Relaxed crystal structures

Cd5ZnO6 (C2/m), relaxed in r2SCANh:
{"group": "C2/m", "cell": {"a": 5.664, "b": 9.834, "c": 5.657, "beta": 109.42}, "sites": [["Cd", "2a", 0, 0, 0], ["Cd", "4g", 0, 0.3341, 0], ["Cd", "4h", 0, 0.1668, 0.5], ["Zn", "2d", 0, 0.5, 0.5], ["O", "4i", 0.267, 0, 0.7309], ["O", "8j", 0.2413, 0.341, 0.7447]]}
